Relaxed crystal structures

Nd2MgO4 (Pnma), relaxed in r2SCAN:
{"group": "Pnma", "cell": {"a": 11.57, "b": 3.376, "c": 10.236}, "sites": [["Mg", "4c", 0.301, 0.25, 0.12], ["Nd", "4c", 0.3966, 0.25, 0.3889], ["Nd", "4c", 0.4025, 0.25, 0.8467], ["O", "4c", -0.0325, 0.25, 0.3516], ["O", "4c", 0.2084, 0.25, 0.4853], ["O", "4c", 0.2153, 0.25, 0.7595], ["O", "4c", 0.461, 0.25, 0.6153]]}

CaTm2O4 (Pnma), relaxed in r2SCAN:
{"group": "Pnma", "cell": {"a": 9.682, "b": 3.302, "c": 11.562}, "sites": [["Ca", "4c", 0.2539, 0.25, 0.1485], ["Tm", "4c", 0.4195, 0.25, 0.3876], ["Tm", "4c", 0.4247, 0.25, 0.8885], ["O", "4c", 0.0054, 0.25, 0.2864], ["O", "4c", 0.1325, 0.25, 0.5196], ["O", "4c", 0.2148, 0.25, 0.8175], ["O", "4c", 0.4238, 0.25, 0.5807]]}
